Relaxed structures: amorphous Sb12Si6Te59S23

A learned potential made each cell by melting and quenching, and set its density. DFT then relaxed only the atoms.

A cell of the glass (S18Sb10Si5Te47), relaxed in r2SCAN-D3:
80
Lattice="13.8333 0 0 0 13.8333 0 0 0 13.8333" pbc="T T T"
Te 1.451 0.223 0.138
Te 8.914 3.78 0.116
Te 13.633 11.713 0.175
S 6.417 10.366 0.387
Te 3.867 12.82 0.465
S 1.587 7.498 1.276
Si 2.283 9.5 1.384
Te 5.193 4.484 1.537
Te 9.075 6.262 1.488
Te 10.097 9.671 1.613
Te 10.019 12.617 1.599
Sb 5.666 8.465 1.714
Te 10.046 2.08 2.028
Te 5.84 1.538 2.115
Te 1.288 4.389 2.251
S 0.842 10.74 2.261
S 3.865 9.733 2.813
Sb 2.071 1.549 3.023
S 13.385 1.506 3.036
Te 7.35 12.893 2.978
Te 11.424 6.697 3.099
Te 3.462 5.491 3.554
Te 7.595 9.32 3.7
Sb 7.854 2.089 3.899
Te 7.221 5.104 4.009
S 1.95 13.209 4.471
S 12.714 12.06 4.645
Si 12.806 0.342 4.702
Te 11.858 4.497 4.721
S 10.723 0.886 4.875
Te 13.413 8.504 4.864
Sb 10.271 12.242 4.942
Te 5.187 12.496 5.055
S 2.481 2.647 5.293
Sb 8.997 7.237 5.716
Te 1.134 6.455 5.893
Si 1.874 0.795 6.025
Te 5.574 3.829 6.01
Te 3.44 8.058 6.044
Te 6.267 10.027 6.069
S 13.622 1.005 6.574
Te 11.277 9.124 6.58
Te 6.487 0.196 7.06
Te 10.924 5.335 7.249
S 1.563 10.817 7.151
S 7.432 7.726 7.363
S 2.966 0.263 7.752
Te 9.492 2.929 7.822
Te 10.298 13.151 7.789
Te 7.061 4.052 8.306
Sb 0.998 12.785 8.619
Te 3.863 8.152 8.775
Te 6.256 12.01 8.821
Si 2.012 9.89 9
Te 8.988 11.015 8.968
Te 12.181 10.706 9.279
S 12.576 2.495 9.457
Sb 3.223 3.107 9.452
Te 0.064 8.547 9.92
S 1.426 4.705 10.051
S 2.304 11.533 10.329
S 1.892 1.521 10.771
Si 0.334 2.991 10.766
Te 10.964 6.276 10.796
Sb 10.773 2.84 11.138
Te 8.352 9.037 11.222
Te 12.53 12.787 11.394
Te 8.263 6.226 11.517
Te 10.04 0.08 11.6
Te 5.149 3.759 11.622
Te 5.061 13.105 11.764
Te 6.707 1.411 11.957
Sb 5.675 9.76 11.958
Te 5.019 6.986 12.195
Sb 2.125 7.415 12.709
Te 12.984 3.139 12.983
S 2.743 9.818 13.141
Te 12.358 6.576 13.162
Te 11.762 9.322 13.179
Te 2.915 3.911 13.723

A cell of the glass (S19Sb10Si5Te49), relaxed in r2SCAN-D3:
83
Lattice="14.0061 0 0 0 14.0061 0 0 0 14.0061" pbc="T T T"
Sb 11.729 8.182 0.084
S 3.037 12.929 0.095
Te 5.971 9.602 0.542
Te 12.427 13.268 0.526
S 0.242 10.091 0.683
Te 6.129 12.457 0.735
Te 5.931 5.873 0.937
Te 8.861 12.763 0.891
Te 0.286 2.783 1.13
Te 3.824 4.075 1.121
S 11.48 5.059 1.143
Te 5.381 1.786 1.41
S 0.702 6.669 1.387
S 8.68 2.965 1.748
Te 10.511 9.737 2.393
Si 10.195 4.161 2.625
S 2.994 8.975 2.571
S 1.744 1.863 2.808
Sb 13.284 4.798 2.845
Sb 12.529 11.774 2.94
Sb 7.052 4.27 3.047
Si 1.378 7.634 3.069
S 9.047 5.702 3.593
S 11.497 3.115 3.864
Te 4.912 0.814 4.04
S 5.285 10.778 4.037
Te 11.862 7.865 4.088
Te 0.184 0.507 4.155
S 0.016 8.906 4.196
Te 8.229 12.667 4.313
S 2.194 6.16 4.381
Si 4.183 8.994 4.35
Sb 7.59 9.815 4.408
Te 1.651 12.273 4.609
Te 5.828 7.125 4.791
Te 10.869 12.976 4.922
Te 3.813 3.053 5.121
Te 7.655 2.036 5.854
S 3.008 9.151 6.132
Te 13.918 3.811 6.291
Si 2.271 7.136 6.293
Te 5.14 12.362 6.837
Te 5.839 3.818 6.94
Te 6.976 8.642 6.911
Te 10.638 9.513 7.036
Te 9.377 5.691 7.096
Te 2.357 12.7 7.23
S 3.504 5.801 7.411
S 0.489 7.194 7.362
Te 13.437 1.375 7.511
Te 9.673 2.948 7.594
Te 13.108 10.8 7.598
Sb 1.345 4.959 8.432
Te 9.578 13.261 8.447
Te 6.25 13.833 8.796
Te 3.447 2.381 8.96
Te 8.964 10.545 8.977
Te 12.175 12.689 9.388
Te 12.54 3.108 9.569
Te 11.94 7.606 9.633
Te 9.38 6.608 9.681
Te 4.021 8.222 10.228
Te 1.88 0.415 10.264
Te 3.661 10.969 10.284
Te 6.275 5.063 10.447
Sb 7.686 2.611 10.592
Te 6.024 12.235 11.14
Sb 4.237 3.401 11.576
S 0.443 11.564 11.69
Te 12.761 1.499 11.788
Te 1.226 5.372 11.941
Te 12.521 6.048 11.897
S 9.364 3.637 12.026
Te 9.14 13.393 12.115
S 5.947 1.763 12.191
Te 7.676 9.19 12.414
S 11.417 10.088 12.566
Te 3.03 7.323 12.67
Te 2.201 0.907 12.968
Sb 10.317 1.74 13.212
Sb 2.262 10.769 13.164
Si 13.089 11.163 13.293
Te 9.164 7.096 13.405

A cell of the glass (S19Sb10Si5Te49), relaxed in r2SCAN-D3:
83
Lattice="14.0061 0 0 0 14.0061 0 0 0 14.0061" pbc="T T T"
Te 6.376 1.211 0.031
Te 9.453 0.811 0.436
Te 1.892 7.327 0.805
Te 2.253 3.448 0.899
Si 10.538 11.504 0.991
S 10.879 9.416 1.1
Te 5.757 5.637 1.225
Te 13.654 5.555 1.369
Te 0.268 10.661 1.686
Te 7.465 3.578 1.822
S 8.691 12.089 1.875
Sb 2.975 13.721 2.06
Te 12.406 12.563 2.429
Te 11.585 3.573 2.502
S 5.985 9.33 2.675
Te 7.604 7.434 2.786
Te 5.623 0.015 3.003
Te 1.507 1.836 3.143
Te 12.313 7.174 3.307
Te 9.363 5.006 3.611
Te 0.304 8.92 3.885
Te 9.359 1.109 4.242
S 4.207 3.781 4.225
S 3.452 10.692 4.192
S 3.608 7.207 4.272
Si 4.719 9.027 4.342
Sb 9.417 12.118 4.346
Sb 6.198 2.281 4.607
Te 9.398 8.966 4.727
Te 0.824 5.15 4.783
Te 12.675 3.428 5.087
S 7.131 11.908 5.252
Sb 5.159 5.693 5.487
Te 12.931 11.292 5.733
S 2.433 13.623 5.664
Si 7.538 10.019 6.108
S 5.748 8.835 6.246
Sb 2.355 3.422 6.394
Sb 2.517 11.276 6.546
Te 9.817 1.835 6.947
S 5.327 1.477 6.978
Te 8.954 6.195 6.988
Te 12.664 13.725 7.134
Si 3.851 0.005 7.221
S 3.595 5.333 7.364
Sb 12.776 6.086 7.355
Te 7.908 3.736 7.644
S 0.389 8.03 7.618
S 4.561 12.068 7.701
Te 9.838 11.899 7.989
Te 12.679 9.66 8.054
S 8.101 10.154 8.171
Te 0.149 3.761 8.306
Te 0.687 12.765 8.949
Te 3.113 8.76 9.207
Te 2.476 0.843 9.253
Te 8.372 13.889 9.404
Sb 9.782 7.306 9.508
S 11.951 6.13 9.706
Te 4.629 3.514 10.201
Te 5.605 8.795 10.475
S 8.31 5.706 10.631
Te 11.359 1.895 10.677
Te 1.116 5.888 10.828
Te 1.737 10.4 10.853
Te 4.727 12.307 11.459
Te 7.616 12.336 11.54
S 11.282 9.938 11.633
Te 6.891 2.85 11.667
Te 13.814 2.565 11.755
Te 3.429 5.042 12.221
Te 0.504 7.981 12.545
Sb 10.76 12.257 12.461
Te 13.598 12.462 12.739
Te 10.013 2.998 12.827
S 8.244 8.707 12.901
Sb 8.51 6.233 13.028
S 10.972 6.75 13.017
Te 4.683 8.423 12.973
Si 10.355 8.767 13.135
Te 3.319 1.186 13.579
Te 4.736 11.169 13.886
Te 13.536 0.891 13.966

A cell of the glass (S19Sb10Si5Te49), relaxed in r2SCAN-D3:
83
Lattice="14.0061 0 0 0 14.0061 0 0 0 14.0061" pbc="T T T"
S 9.893 5.056 0.103
Te 1.95 4.694 0.152
Te 6.296 6.481 0.282
Te 1.729 8.228 0.331
Te 3.625 0.856 0.518
Te 5.603 3.729 0.678
Te 5.201 11.372 0.693
S 12.437 13.85 0.86
Te 13.308 4.786 1.443
Sb 13.174 7.682 1.481
S 11.801 10.778 1.489
Te 6.754 13.51 1.635
S 10.095 7.877 2.087
Te 4.745 7.621 2.219
Te 8.31 2.456 2.435
Sb 9.143 5.482 2.417
Te 2.092 10.014 2.407
Sb 1.276 13.347 2.496
Si 11.866 12.648 2.587
Te 0.459 2.075 3.127
Te 3.014 3.079 3.444
Te 8.184 10.193 3.353
S 10.089 13.196 3.503
Te 10.803 1.793 3.593
Te 11.539 4.713 3.823
S 13.398 12.733 4.057
Te 6.739 7.964 4.156
S 3.04 13.287 4.225
Te 1.562 7.042 4.378
Te 6.337 11.994 4.378
Te 6.132 4.284 4.457
S 12.322 9.289 4.638
Sb 0.721 9.647 5.198
Sb 2.896 1.362 5.693
Te 4.792 9.959 5.758
Te 8.378 4.838 5.953
Te 5.693 1.2 6.214
Te 0.356 5.35 6.162
Te 4.771 5.711 6.585
Si 12.03 9.062 6.713
Te 9.325 1.296 6.945
Te 13.539 1.68 6.922
Te 3.043 11.879 7.057
S 11.012 7.238 7.245
S 10.553 10.443 7.486
Te 2.732 4.29 7.554
S 13.9 9.271 7.624
Te 13.21 13.084 7.563
Te 11.307 3.24 7.779
S 7.364 12.036 7.94
S 7.68 8.37 8.019
Sb 7.443 3.139 8.213
Si 9.769 8.625 8.258
Sb 5.431 13.487 8.523
Te 3.862 8.365 8.658
Sb 8.997 13.401 9.146
Te 13.741 4.411 9.433
Te 2.943 10.83 9.685
S 7.203 0.865 9.936
Te 9.342 4.478 9.933
S 13.887 13.185 9.918
Si 7.795 8.176 10.154
Te 2.818 1.031 10.329
S 9.908 8.52 10.393
Te 4.533 3.204 10.464
Te 0.349 6.807 10.714
Te 3.058 6.853 10.817
Te 7.134 5.885 10.946
Sb 13.276 10.997 10.901
Te 6.35 9.912 11.244
Te 11.508 1.125 11.505
Te 12.71 3.552 11.933
S 11.162 11.692 12.142
Te 3.986 13.263 12.213
Te 6.618 2.573 12.407
S 0.356 11.606 13.013
S 12.23 7.918 13.213
Te 1.35 2.149 13.364
Te 9.503 1.762 13.586
Te 8.713 13.07 13.632
Sb 9.872 7.504 13.698
Si 12.424 11.974 13.833
Te 7.414 9.923 13.853

A cell of the glass (S19Sb10Si5Te49), relaxed in r2SCAN-D3:
83
Lattice="14.0061 0 0 0 14.0061 0 0 0 14.0061" pbc="T T T"
Sb 8.836 9.076 0.125
S 1.441 2.704 0.438
Te 9.197 4.001 0.694
Te 1.391 12.016 0.681
Te 11.963 10.148 0.873
Te 3.099 6.243 1.104
Sb 9.351 12.58 1.182
Sb 13.415 3.919 1.323
S 11.812 1.954 1.369
S 3.067 10.494 1.52
Te 7.172 0.285 1.663
Te 10.482 6.022 1.948
Te 0.576 7.104 1.918
S 8.179 10.567 2.051
Te 4.867 12.055 2.077
Te 0.35 12.918 3.034
Te 3.675 1.408 3.083
Te 6.308 7.804 3.163
Te 12.779 10.619 3.495
Te 5.982 5.044 3.576
Te 2.624 3.941 3.707
Te 10.509 13.335 3.773
Te 8.847 1.557 4.019
Te 13.967 3.294 4.008
Te 10.058 5.739 4.717
Sb 9.143 10.806 4.879
S 7.022 12.075 5.044
Te 12.629 6.991 5.139
Te 1.965 7.474 5.307
Te 4.481 0.776 5.608
Te 7.541 8.148 5.57
Te 3.361 9.889 5.647
Te 10.837 2.759 5.719
Te 5.127 5.224 6.175
Te 1.781 0.774 6.448
Te 12.222 0.361 6.557
Te 12.986 10.959 6.946
Si 7.607 12.541 7.023
Te 7.247 3.892 7.289
S 9.334 11.381 7.338
S 8.077 0.588 7.449
Te 5.437 9.223 7.382
Te 12.092 8.299 7.639
Te 13.062 4.01 7.748
Te 1.815 4.231 7.759
Te 1.939 6.998 8.154
Sb 1.447 10.422 8.318
Te 9.329 5.421 8.359
S 6.023 12.326 8.461
Te 1.931 13.286 8.697
Si 6.776 0.203 9.086
Sb 12.54 1.047 9.271
Te 8.161 9.026 9.289
S 5.133 1.454 9.45
S 10.363 2.218 9.667
Te 12.382 5.865 9.755
S 4.449 4.83 10.045
S 11.2 13.034 10.135
Te 4.058 9.709 10.254
Sb 6.368 3.399 10.415
Te 11.572 9.762 10.455
Te 8.104 6.568 10.555
Si 9.879 0.501 10.778
S 7.793 0.051 10.972
Te 0.109 10.721 10.96
S 2.042 2.152 11.126
Te 1.295 6.526 11.302
Sb 6.922 10.629 11.447
Te 3.292 11.947 11.812
Sb 3.125 4.285 12.077
Te 11.541 7.59 12.219
S 12.778 3.248 12.263
Si 0.581 2.075 12.617
S 9.155 11.017 12.677
S 13.563 0.187 12.787
Te 3.443 7.706 12.764
S 10.009 0.934 12.897
S 6.581 8.781 13.03
Te 5.663 2.712 13.232
Si 11.983 1.544 13.32
Sb 0.027 8.624 13.543
Te 5.394 12.896 13.459
Te 6.728 5.188 13.906

A cell of the glass (S19Sb10Si5Te49), relaxed in r2SCAN-D3:
83
Lattice="14.0061 0 0 0 14.0061 0 0 0 14.0061" pbc="T T T"
S 4.822 6.735 0.722
S 13.719 12.963 0.655
Te 1.268 5.713 0.93
S 13.767 9.365 0.962
Te 4.459 11.069 1.007
Te 2.04 1.531 1.135
Te 9.68 2.191 1.078
S 11.563 6.563 1.302
Te 4.476 3.082 1.437
Te 8.859 11.63 1.474
Si 13.532 7.336 1.622
Te 12.193 2.591 2.045
Te 6.866 9.774 2.214
Te 6.801 4.758 2.445
Sb 12.151 13.793 2.372
Te 5.67 0.945 2.823
Te 3.194 13.641 2.971
Si 13.759 9.664 3.072
S 13.583 7.66 3.738
Te 8.312 2.93 3.841
Sb 8.862 7.141 3.876
S 1.449 10.649 3.873
S 12.225 10.92 3.857
S 0.088 13.861 3.94
Te 0.669 4.437 4.418
Te 4.173 5.92 4.435
Te 10.192 4.81 4.745
Si 13.929 11.9 4.786
Te 4.522 11.536 4.952
Te 10.333 0.214 5.23
Te 2.06 2.298 5.273
S 10.605 8.082 5.404
Te 8.579 11.043 5.447
Te 6.652 13.17 5.418
Te 6.89 7.597 5.898
Te 4.505 3.65 5.979
Te 2.826 7.718 6.154
Te 12.101 2.049 6.251
Te 13.297 5.251 6.717
S 13.92 11.976 6.826
Sb 7.608 4.743 7.133
Te 2.639 13.243 7.064
Te 10.24 12.271 7.218
Sb 9.21 8.188 7.447
Te 4.827 0.778 7.756
Te 1.629 6.118 7.956
S 9.483 5.859 8.243
Te 8.146 2.085 8.339
Te 6.268 10.672 8.348
Te 10.894 2.107 8.809
Te 1.955 1.627 8.957
Te 5.458 5.427 8.98
S 12.11 8.071 9.05
Sb 0.039 9.8 9.087
Te 3.899 9.633 9.255
Te 13.788 3.195 9.835
S 12.221 11.33 9.75
Te 2.515 11.912 9.939
Te 8.286 10.454 10.22
Sb 5.41 2.614 10.728
Te 6.852 6.994 10.803
Te 13.014 13.353 10.841
Si 12.444 7.926 11.126
Sb 8.724 4.711 11.243
Te 2.624 6.226 11.251
Te 8.794 12.94 11.299
S 0.294 8.914 11.438
S 12.448 5.899 11.838
S 4.888 0.569 12.211
Te 10.414 2.099 12.183
Te 3.31 3.803 12.298
Sb 2.472 0.503 12.36
S 7.139 3.221 12.39
S 10.882 8.658 12.424
Te 13.177 2.403 12.465
Te 5.135 9.883 12.585
Te 2.266 11.697 12.974
Si 11.042 6.683 13.232
Te 11.885 12.387 13.173
S 9.245 5.616 13.484
Sb 2.839 7.772 13.641
Te 7.429 13.136 13.703
Sb 6.757 7.939 13.821
